Relaxed structures: amorphous Si0.7Al0.3O1.13N0.48 on 4H-SiC

The learned potential PET-MAD made the insulator by melting and quenching. DFT then relaxed each cell, the stacks only partly.

A periodic stack with two interfaces, and hydrogen caps where the channel is cut (Al14C120H24N26O60Si153), relaxed in r2SCAN:
397
Lattice="9.2284 5.328 0 -9.2284 5.328 0 0 0 47.4552" pbc="T T T"
Si -3.096 5.315 0.004
Si 6.088 5.322 -0.004
Si 4.561 7.976 0.042
Si 1.521 2.677 0.054
Si 4.581 2.68 0.112
Si 2.983 5.329 0.053
Si -1.561 7.983 0.258
C 0.003 7.086 0.529
C -0.049 1.804 0.557
C -4.635 4.43 0.631
C -1.564 4.419 0.558
C 7.682 4.462 0.551
C 3.016 7.112 0.62
C 6.141 7.1 0.592
C 1.516 9.766 0.6
C 3.056 1.789 0.671
C 1.492 4.431 0.714
C 4.566 4.453 0.652
C -3.102 7.101 0.682
Si -3.069 1.779 2.488
Si -0.015 1.786 2.472
Si 3.069 1.779 2.533
Si -7.688 4.438 2.486
Si -4.619 4.434 2.506
Si -1.54 4.42 2.476
Si 1.528 4.433 2.548
Si 4.6 4.446 2.531
Si 7.693 4.447 2.514
Si 0.007 7.099 2.507
Si 3.062 7.111 2.507
Si -3.079 7.1 2.562
C -1.538 0.888 3.142
C 1.538 0.888 3.142
C -6.152 3.552 3.142
C -3.076 3.552 3.142
C 0 3.552 3.142
C 3.076 3.552 3.142
C 6.152 3.552 3.142
C -4.614 6.216 3.142
C -1.538 6.216 3.142
C 1.538 6.216 3.142
C 4.614 6.216 3.142
C 0 8.88 3.142
Si -1.538 0.888 5.036
Si 1.538 0.888 5.036
Si -6.152 3.552 5.036
Si -3.076 3.552 5.036
Si 0 3.552 5.036
Si 3.076 3.552 5.036
Si 6.152 3.552 5.036
Si -4.614 6.216 5.036
Si -1.538 6.216 5.036
Si 1.538 6.216 5.036
Si 4.614 6.216 5.036
Si 0 8.88 5.036
C -3.076 1.776 5.666
C 0 1.776 5.666
C 3.076 1.776 5.666
C -7.69 4.44 5.666
C -4.614 4.44 5.666
C -1.538 4.44 5.666
C 1.538 4.44 5.666
C 4.614 4.44 5.666
C 7.69 4.44 5.666
C -3.076 7.104 5.666
C 0 7.104 5.666
C 3.076 7.104 5.666
Si -3.076 1.776 7.554
Si 0 1.776 7.554
Si 3.076 1.776 7.554
Si -7.69 4.44 7.554
Si -4.614 4.44 7.554
Si -1.538 4.44 7.554
Si 1.538 4.44 7.554
Si 4.614 4.44 7.554
Si 7.69 4.44 7.554
Si -3.076 7.104 7.554
Si 0 7.104 7.554
Si 3.076 7.104 7.554
C 0 0 8.178
C -4.614 2.664 8.178
C -1.538 2.664 8.178
C 1.538 2.664 8.178
C 4.614 2.664 8.178
C -6.152 5.328 8.178
C -3.076 5.328 8.178
C 0 5.328 8.178
C 3.076 5.328 8.178
C 6.152 5.328 8.178
C -1.538 7.992 8.178
C 1.538 7.992 8.178
Si 0 0 10.071
Si -4.614 2.664 10.071
Si -1.538 2.664 10.071
Si 1.538 2.664 10.071
Si 4.614 2.664 10.071
Si -6.152 5.328 10.071
Si -3.076 5.328 10.071
Si 0 5.328 10.071
Si 3.076 5.328 10.071
Si 6.152 5.328 10.071
Si -1.538 7.992 10.071
Si 1.538 7.992 10.071
C -3.076 1.776 10.702
C 0 1.776 10.702
C 3.076 1.776 10.702
C -7.69 4.44 10.702
C -4.614 4.44 10.702
C -1.538 4.44 10.702
C 1.538 4.44 10.702
C 4.614 4.44 10.702
C 7.69 4.44 10.702
C -3.076 7.104 10.702
C 0 7.104 10.702
C 3.076 7.104 10.702
H -3.076 1.776 11.772
H 0 1.776 11.772
H 3.076 1.776 11.772
H -7.69 4.44 11.772
H -4.614 4.44 11.772
H -1.538 4.44 11.772
H 1.538 4.44 11.772
H 4.614 4.44 11.772
H 7.69 4.44 11.772
H -3.076 7.104 11.772
H 0 7.104 11.772
H 3.076 7.104 11.772
H -3.076 1.776 15.632
H 0 1.776 15.632
H 3.076 1.776 15.632
H -7.69 4.44 15.632
H -4.614 4.44 15.632
H -1.538 4.44 15.632
H 1.538 4.44 15.632
H 4.614 4.44 15.632
H 7.69 4.44 15.632
H -3.076 7.104 15.632
H 0 7.104 15.632
H 3.076 7.104 15.632
C -3.076 1.776 16.702
C 0 1.776 16.702
C 3.076 1.776 16.702
C -7.69 4.44 16.702
C -4.614 4.44 16.702
C -1.538 4.44 16.702
C 1.538 4.44 16.702
C 4.614 4.44 16.702
C 7.69 4.44 16.702
C -3.076 7.104 16.702
C 0 7.104 16.702
C 3.076 7.104 16.702
Si 0 0 17.333
Si -4.614 2.664 17.333
Si -1.538 2.664 17.333
Si 1.538 2.664 17.333
Si 4.614 2.664 17.333
Si -6.152 5.328 17.333
Si -3.076 5.328 17.333
Si 0 5.328 17.333
Si 3.076 5.328 17.333
Si 6.152 5.328 17.333
Si -1.538 7.992 17.333
Si 1.538 7.992 17.333
C 0 0 19.227
C -4.614 2.664 19.227
C -1.538 2.664 19.227
C 1.538 2.664 19.227
C 4.614 2.664 19.227
C -6.152 5.328 19.227
C -3.076 5.328 19.227
C 0 5.328 19.227
C 3.076 5.328 19.227
C 6.152 5.328 19.227
C -1.538 7.992 19.227
C 1.538 7.992 19.227
Si -3.076 1.776 19.85
Si 0 1.776 19.85
Si 3.076 1.776 19.85
Si -7.69 4.44 19.85
Si -4.614 4.44 19.85
Si -1.538 4.44 19.85
Si 1.538 4.44 19.85
Si 4.614 4.44 19.85
Si 7.69 4.44 19.85
Si -3.076 7.104 19.85
Si 0 7.104 19.85
Si 3.076 7.104 19.85
C -3.076 1.776 21.738
C 0 1.776 21.738
C 3.076 1.776 21.738
C -7.69 4.44 21.738
C -4.614 4.44 21.738
C -1.538 4.44 21.738
C 1.538 4.44 21.738
C 4.614 4.44 21.738
C 7.69 4.44 21.738
C -3.076 7.104 21.738
C 0 7.104 21.738
C 3.076 7.104 21.738
Si -1.538 0.888 22.369
Si 1.538 0.888 22.369
Si -6.152 3.552 22.369
Si -3.076 3.552 22.369
Si 0 3.552 22.369
Si 3.076 3.552 22.369
Si 6.152 3.552 22.369
Si -4.614 6.216 22.369
Si -1.538 6.216 22.369
Si 1.538 6.216 22.369
Si 4.614 6.216 22.369
Si 0 8.88 22.369
C -1.538 0.888 24.262
C 1.538 0.888 24.262
C -6.152 3.552 24.262
C -3.076 3.552 24.262
C 0 3.552 24.262
C 3.076 3.552 24.262
C 6.152 3.552 24.262
C -4.614 6.216 24.262
C -1.538 6.216 24.262
C 1.538 6.216 24.262
C 4.614 6.216 24.262
C 0 8.88 24.262
Si -3.071 1.774 24.898
Si 0.01 1.781 24.855
Si -4.59 4.437 24.949
Si 1.532 4.437 24.878
Si 4.622 4.429 24.893
Si 7.695 4.442 24.877
Si -1.539 4.451 24.906
Si -6.139 7.095 24.915
Si -3.072 7.098 24.911
Si 0 7.109 24.883
Si 3.081 7.103 24.88
Si 1.535 9.763 24.887
C 0.052 1.794 26.705
C 7.721 4.472 26.748
C 0.017 7.128 26.745
C 3.105 7.088 26.742
C -3.03 1.768 26.815
C 1.543 4.427 26.766
C 4.642 4.41 26.783
C -1.507 4.46 26.799
C -3.042 7.103 26.777
C 1.544 9.757 26.777
C -4.535 4.418 26.929
C -6.105 7.069 26.868
Si -1.469 2.687 27.344
Si 3.089 5.286 27.342
Si 0.02 0.034 27.355
Si 1.583 2.664 27.354
Si -6.135 5.246 27.42
Si 6.187 5.303 27.377
Si 0.027 5.367 27.385
Si 4.644 7.915 27.449
Si -1.517 8.048 27.395
Si 1.557 7.973 27.385
Si -4.541 7.965 27.475
Si -2.948 5.391 27.617
O 0.023 0.33 28.978
O -1.231 2.653 28.97
O -6.215 4.93 29.029
O 6.171 5.177 29.037
O 2.985 5.269 28.954
O -0.028 5.603 29.009
O 1.693 7.879 29.008
O 1.466 2.588 29.062
O 4.543 7.504 29.098
O -4.416 7.955 29.139
N -1.544 8.138 29.089
N -2.653 5.657 29.336
Si 0.003 1.837 29.635
Si -1.107 6.625 29.746
Al 2.886 6.843 29.676
Al -3.047 8.814 30.032
Al 5.451 6.263 30.287
Al -3.957 6.226 30.534
Si -6.128 4.841 30.619
Al 2.124 2.465 30.898
O -5.896 6.492 30.901
O -0.156 7.149 31.054
N 0.417 1.883 31.243
O 5.253 4.573 31.206
O 3.642 6.369 31.18
N -2.59 1.78 31.337
N -4.539 4.517 31.326
O -3.03 7.447 31.436
O -0.559 9.763 31.644
N 2.202 9.164 31.685
Si 0.461 8.534 31.821
Si -3.279 3.224 31.879
Al -0.924 0.863 32.043
N 2.694 3.769 32.109
Si 3.909 4.982 32.062
O -2.045 4.311 32.157
Si -5.602 4.056 32.868
N -4.374 2.908 33.184
Al -2.86 7.57 33.228
O 0.645 7.826 33.308
Si 1.774 3.657 33.532
Si -1.231 4.627 33.491
N 0.489 4.801 33.573
O 4.135 5.509 33.568
N -0.927 0.896 33.831
O -1.476 6.282 33.8
O -4.411 7.19 33.842
O -2.405 9.109 33.797
O -5.964 5.187 33.986
Si 0.246 6.518 34.167
Si 4.693 6.915 34.32
O -1.727 3.617 34.632
Si 7.253 5.067 34.619
N 2.105 2.428 34.672
Si -5.606 6.644 34.747
Si -1.559 2.028 34.959
N 6.161 6.455 35.053
O 3.462 7.542 35.096
N 0.726 6.639 35.71
O 7.937 4.634 36.038
Si 1.12 2.492 36.237
Al 2.184 7.736 36.212
N -0.473 1.877 36.319
O -5.129 6.581 36.308
O 1.32 4.047 36.563
O 1.922 9.399 36.586
Si 1.077 5.612 37.055
Si 8.259 5.737 37.212
O 1.911 1.434 37.263
N 2.427 6.544 37.559
Si -7.455 5.073 37.798
Si -5.648 6.851 37.937
O 6.927 6.045 37.998
O -0.078 5.478 38.159
O 0.211 10.527 38.216
N -6.002 5.252 38.73
N 3.77 2.818 38.833
Si 2.958 6.699 39.131
O 4.341 5.677 39.286
Al 6.121 5.723 39.451
N -0.86 7.695 39.523
Si -0.076 6.229 39.625
O 6.051 3.977 40.039
Al 4.178 3.96 40.119
N 1.56 6.311 40.137
N 3.503 8.025 40.145
Si -5.375 4.37 40.169
O -0.988 5.139 40.55
Si -1.883 8.397 40.53
O -3.763 4.808 40.6
O 7.134 6.395 40.695
O 0.561 0.48 41.309
Si -2.352 5.15 41.383
O -6.177 4.997 41.47
O 3.377 5.095 41.505
Al 2.66 6.779 41.526
Si 8.2 5.809 41.718
O 4.151 2.804 41.812
N -2.426 7.002 41.82
N -1.319 9.413 41.896
Si -7.412 5.551 42.282
Al 3.004 3.946 42.738
O -2.112 4.111 42.706
Si -3.914 7.39 42.666
O -1.018 1.545 43.008
Si -1.545 8.185 43.017
O 2.259 7.333 43.128
O 2.004 1.455 43.324
O -4.473 6.113 43.418
Si -2.008 2.714 43.566
O 1.485 4.253 43.59
O 5.737 7.285 43.581
O 1.419 9.785 43.584
O -0.268 7.734 43.879
N -2.992 8.337 43.863
O 4.034 4.348 44.036
Si 1.301 8.182 44.061
Al -7.633 5.947 44.837
Si 5.286 3.956 44.869
Al -4.574 6.098 45.107
Si 1.489 4.369 45.164
Si 5.774 6.986 45.171
N -1.973 2.564 45.456
N 5.894 5.325 45.722
O 1.54 8.072 45.685
O 0.174 0.164 45.77
O 1.551 2.822 45.844
O 0.132 5.058 45.804
N -6.135 5.535 45.773
O 2.684 5.235 45.912
O -3.158 5.49 45.871
O 4.532 7.762 45.878
O -4.485 8.008 45.904
Si -1.603 2.67 47.199
Si 1.534 8.029 47.327
Si 0.028 0.045 47.367
Si -6.169 5.343 47.431
Si -0.02 5.269 47.428

A periodic stack with two interfaces, and hydrogen caps where the channel is cut (Al14C120H24N26O60Si153), relaxed in r2SCAN:
397
Lattice="9.2284 5.328 0 -9.2284 5.328 0 0 0 46.4423" pbc="T T T"
Si -4.663 2.704 -0.001
Si -0.01 10.636 0.029
Si -1.544 2.644 0.085
Si -0.015 5.298 0.063
Si 6.146 5.278 0.094
C -3.077 7.095 0.546
C 0.02 1.769 0.628
C 3.057 1.772 0.568
C -1.57 4.429 0.644
C 1.571 4.462 0.622
C -0.031 7.087 0.619
C 3.085 7.092 0.63
C 6.117 7.086 0.589
C 1.538 9.732 0.551
C -4.629 4.449 0.682
C 4.612 4.42 0.662
C 7.69 4.444 0.695
Si 0.01 1.774 2.515
Si 3.071 1.775 2.489
Si -4.618 4.442 2.527
Si -1.549 4.442 2.521
Si 1.552 4.447 2.504
Si 4.609 4.438 2.527
Si 7.69 4.439 2.543
Si -3.075 7.1 2.48
Si -0.007 7.102 2.503
Si 3.077 7.099 2.503
Si 6.139 7.099 2.51
Si 1.542 9.757 2.48
C -1.538 0.888 3.142
C 1.538 0.888 3.142
C -6.152 3.552 3.142
C -3.076 3.552 3.142
C 0 3.552 3.142
C 3.076 3.552 3.142
C 6.152 3.552 3.142
C -4.614 6.216 3.142
C -1.538 6.216 3.142
C 1.538 6.216 3.142
C 4.614 6.216 3.142
C 0 8.88 3.142
Si -1.538 0.888 5.036
Si 1.538 0.888 5.036
Si -6.152 3.552 5.036
Si -3.076 3.552 5.036
Si 0 3.552 5.036
Si 3.076 3.552 5.036
Si 6.152 3.552 5.036
Si -4.614 6.216 5.036
Si -1.538 6.216 5.036
Si 1.538 6.216 5.036
Si 4.614 6.216 5.036
Si 0 8.88 5.036
C -3.076 1.776 5.666
C 0 1.776 5.666
C 3.076 1.776 5.666
C -7.69 4.44 5.666
C -4.614 4.44 5.666
C -1.538 4.44 5.666
C 1.538 4.44 5.666
C 4.614 4.44 5.666
C 7.69 4.44 5.666
C -3.076 7.104 5.666
C 0 7.104 5.666
C 3.076 7.104 5.666
Si -3.076 1.776 7.554
Si 0 1.776 7.554
Si 3.076 1.776 7.554
Si -7.69 4.44 7.554
Si -4.614 4.44 7.554
Si -1.538 4.44 7.554
Si 1.538 4.44 7.554
Si 4.614 4.44 7.554
Si 7.69 4.44 7.554
Si -3.076 7.104 7.554
Si 0 7.104 7.554
Si 3.076 7.104 7.554
C 0 0 8.178
C -4.614 2.664 8.178
C -1.538 2.664 8.178
C 1.538 2.664 8.178
C 4.614 2.664 8.178
C -6.152 5.328 8.178
C -3.076 5.328 8.178
C 0 5.328 8.178
C 3.076 5.328 8.178
C 6.152 5.328 8.178
C -1.538 7.992 8.178
C 1.538 7.992 8.178
Si 0 0 10.071
Si -4.614 2.664 10.071
Si -1.538 2.664 10.071
Si 1.538 2.664 10.071
Si 4.614 2.664 10.071
Si -6.152 5.328 10.071
Si -3.076 5.328 10.071
Si 0 5.328 10.071
Si 3.076 5.328 10.071
Si 6.152 5.328 10.071
Si -1.538 7.992 10.071
Si 1.538 7.992 10.071
C -3.076 1.776 10.702
C 0 1.776 10.702
C 3.076 1.776 10.702
C -7.69 4.44 10.702
C -4.614 4.44 10.702
C -1.538 4.44 10.702
C 1.538 4.44 10.702
C 4.614 4.44 10.702
C 7.69 4.44 10.702
C -3.076 7.104 10.702
C 0 7.104 10.702
C 3.076 7.104 10.702
H -3.076 1.776 11.772
H 0 1.776 11.772
H 3.076 1.776 11.772
H -7.69 4.44 11.772
H -4.614 4.44 11.772
H -1.538 4.44 11.772
H 1.538 4.44 11.772
H 4.614 4.44 11.772
H 7.69 4.44 11.772
H -3.076 7.104 11.772
H 0 7.104 11.772
H 3.076 7.104 11.772
H -3.076 1.776 15.632
H 0 1.776 15.632
H 3.076 1.776 15.632
H -7.69 4.44 15.632
H -4.614 4.44 15.632
H -1.538 4.44 15.632
H 1.538 4.44 15.632
H 4.614 4.44 15.632
H 7.69 4.44 15.632
H -3.076 7.104 15.632
H 0 7.104 15.632
H 3.076 7.104 15.632
C -3.076 1.776 16.702
C 0 1.776 16.702
C 3.076 1.776 16.702
C -7.69 4.44 16.702
C -4.614 4.44 16.702
C -1.538 4.44 16.702
C 1.538 4.44 16.702
C 4.614 4.44 16.702
C 7.69 4.44 16.702
C -3.076 7.104 16.702
C 0 7.104 16.702
C 3.076 7.104 16.702
Si 0 0 17.333
Si -4.614 2.664 17.333
Si -1.538 2.664 17.333
Si 1.538 2.664 17.333
Si 4.614 2.664 17.333
Si -6.152 5.328 17.333
Si -3.076 5.328 17.333
Si 0 5.328 17.333
Si 3.076 5.328 17.333
Si 6.152 5.328 17.333
Si -1.538 7.992 17.333
Si 1.538 7.992 17.333
C 0 0 19.227
C -4.614 2.664 19.227
C -1.538 2.664 19.227
C 1.538 2.664 19.227
C 4.614 2.664 19.227
C -6.152 5.328 19.227
C -3.076 5.328 19.227
C 0 5.328 19.227
C 3.076 5.328 19.227
C 6.152 5.328 19.227
C -1.538 7.992 19.227
C 1.538 7.992 19.227
Si -3.076 1.776 19.85
Si 0 1.776 19.85
Si 3.076 1.776 19.85
Si -7.69 4.44 19.85
Si -4.614 4.44 19.85
Si -1.538 4.44 19.85
Si 1.538 4.44 19.85
Si 4.614 4.44 19.85
Si 7.69 4.44 19.85
Si -3.076 7.104 19.85
Si 0 7.104 19.85
Si 3.076 7.104 19.85
C -3.076 1.776 21.738
C 0 1.776 21.738
C 3.076 1.776 21.738
C -7.69 4.44 21.738
C -4.614 4.44 21.738
C -1.538 4.44 21.738
C 1.538 4.44 21.738
C 4.614 4.44 21.738
C 7.69 4.44 21.738
C -3.076 7.104 21.738
C 0 7.104 21.738
C 3.076 7.104 21.738
Si -1.538 0.888 22.369
Si 1.538 0.888 22.369
Si -6.152 3.552 22.369
Si -3.076 3.552 22.369
Si 0 3.552 22.369
Si 3.076 3.552 22.369
Si 6.152 3.552 22.369
Si -4.614 6.216 22.369
Si -1.538 6.216 22.369
Si 1.538 6.216 22.369
Si 4.614 6.216 22.369
Si 0 8.88 22.369
C -1.538 0.888 24.262
C 1.538 0.888 24.262
C -6.152 3.552 24.262
C -3.076 3.552 24.262
C 0 3.552 24.262
C 3.076 3.552 24.262
C 6.152 3.552 24.262
C -4.614 6.216 24.262
C -1.538 6.216 24.262
C 1.538 6.216 24.262
C 4.614 6.216 24.262
C 0 8.88 24.262
Si 4.606 4.433 24.839
Si -3.076 1.779 24.915
Si -0.002 1.773 24.89
Si 3.074 1.78 24.865
Si -7.683 4.445 24.885
Si -4.606 4.442 24.934
Si -1.547 4.438 24.911
Si 1.534 4.441 24.872
Si -3.078 7.106 24.886
Si 0.006 7.096 24.88
Si 3.089 7.122 24.921
Si -1.538 9.765 24.872
C 3.068 1.79 26.735
C 1.537 4.445 26.747
C 4.581 4.432 26.68
C 0.003 1.768 26.798
C -1.549 4.434 26.816
C -7.668 4.461 26.771
C -3.077 7.129 26.782
C 0.021 7.088 26.754
C 6.169 7.093 26.847
C -1.54 9.763 26.757
C -4.588 4.474 26.87
C 3.12 7.156 26.861
Si 4.591 2.671 27.339
Si 6.115 5.278 27.316
Si 3.063 5.353 27.313
Si -1.513 2.652 27.426
Si 1.539 2.678 27.384
Si 0.024 5.301 27.41
Si -6.138 5.368 27.391
Si -1.518 7.983 27.355
Si 1.549 8.01 27.388
Si 0 10.637 27.382
Si -3.048 5.391 27.528
Si -4.522 2.728 27.621
O 5.847 5.003 28.909
O 3.166 5.266 28.943
O -6.07 5.653 29.035
O 1.371 8.156 29.018
O -0.057 10.377 29.016
N 1.56 2.65 29.107
N -0.028 5.194 29.145
N -1.339 7.878 29.116
O -1.361 2.599 29.151
N 4.413 2.754 29.168
N -4.133 2.942 29.297
N -2.874 5.716 29.252
Si 4.427 4.499 29.576
Si 0.049 8.877 29.648
Si 2.883 1.813 29.729
Si -1.263 6.173 29.715
Al 0.241 3.567 30.011
Si -2.766 2.35 30.143
Al -3.32 7.485 30.316
Al -4.141 4.517 30.657
O 6.605 6.34 30.965
O 4.469 4.54 31.121
O -2.586 3.646 31.164
O 0.052 8.841 31.238
O 2.684 1.623 31.297
O -4.132 6.307 31.316
O -1.244 6.52 31.321
O -2.542 8.687 31.64
O 0.158 3.732 31.789
N -5.47 4.387 32.049
Al 5.883 5.089 31.967
Si -1.072 7.997 32.071
Si -5.495 6.091 32.287
Al -1.594 3.682 32.683
Si 1.253 3.931 33.235
O 2.876 4.099 33.15
Si -5.878 3.538 33.516
O -2.444 4.935 33.531
N 5.169 5.613 33.55
O 2.453 7.541 33.5
N -1.823 2.144 33.573
O -0.646 7.992 33.591
O -5.44 6.786 33.686
O 0.663 5.314 33.772
O 0.93 2.576 33.975
O -4.267 3.129 34.182
O 8.884 5.208 34.236
Si 3.933 4.663 34.272
Si 5.959 6.964 34.265
Al -0.367 1.579 34.544
O -6.456 4.533 34.606
Al 1.568 6.553 34.657
Si -3.214 4.427 34.849
Si -0.85 9.151 34.793
O -2.42 9.006 35.077
Al -5.778 6.009 35.247
O 2.995 5.571 35.277
O 4.406 3.604 35.417
N -4.077 5.509 35.808
N 6.177 6.83 35.902
O -2.167 3.865 35.952
O -0.083 8.709 36.11
Si 5.772 3.595 36.327
O -1.453 6.384 36.26
O 2.325 1.37 36.354
O -0.307 1.999 36.374
N 1.234 6.604 36.522
Si -1.883 2.553 36.904
Si 2.438 5.468 36.943
Si -2.956 6.118 36.921
Si -0.238 7.287 36.913
Si 1.349 2.247 37.222
Si 5.421 6.209 37.3
N 1.705 3.972 37.384
O 6.108 4.745 37.394
N -3.44 7.677 37.435
N 3.816 6.004 37.819
O -1.108 3.674 38.145
N -2.826 1.928 38.224
O -0.803 7.704 38.408
N -2.66 5.795 38.65
Al 0.601 3.775 38.835
Si -2.406 7.52 38.825
N 0.952 1.971 38.869
Si -1.843 4.546 39.343
Al 3.801 5.88 39.732
Si -2.585 1.894 39.88
O -0.254 4.796 40.045
O 2.276 6.733 39.975
O 4.073 4.141 40.069
Al 0.41 0.99 40.284
N -2.68 3.591 40.423
O -6.327 4.08 40.356
N -2.612 8.211 40.4
N -1.411 0.842 40.509
N 5.182 6.829 40.811
O 0.372 8.454 40.812
Si 1.997 8.064 40.852
Si 4.878 3.107 41.031
O -5.089 6.914 41.093
Si -5.989 5.471 41.317
O -7.529 5.996 41.446
Si -1.114 8.038 41.398
Si -3.923 3.209 41.567
Al 6.57 5.383 41.701
Al -0.198 5.048 41.812
O -1.041 6.541 41.966
O 2.488 7.662 42.335
N 5.19 4.141 42.427
N -4.879 4.509 42.351
O -1.381 9.249 42.502
N -0.42 3.408 42.712
O 1.354 5.133 42.833
O -3.102 2.898 42.935
O 7.432 6.097 43.158
Si -1.636 2.409 43.356
Al 2.298 6.552 43.636
Si 0.662 3.997 43.888
Si 4.675 4.313 44.023
Si -4.69 4.459 44.083
Si 7.78 4.513 44.061
N 3.446 5.378 44.624
O 1.472 2.895 44.764
O 4.549 2.869 44.792
O -4.804 2.963 44.819
O 6.165 4.942 44.833
O -3.337 5.148 44.772
O 9.022 5.234 44.843
O -5.953 5.282 44.772
O 1.532 7.569 44.823
O -1.471 8.332 44.814
O -1.489 2.6 44.932
O -0.022 5.087 44.894
Si 1.533 2.703 46.42
Si 4.6 2.665 46.422
Si -6.147 5.314 46.409
Si -3.116 5.296 46.408
Si 3.144 5.346 46.365
Si 1.53 7.904 46.386
Si -1.528 8.022 46.419
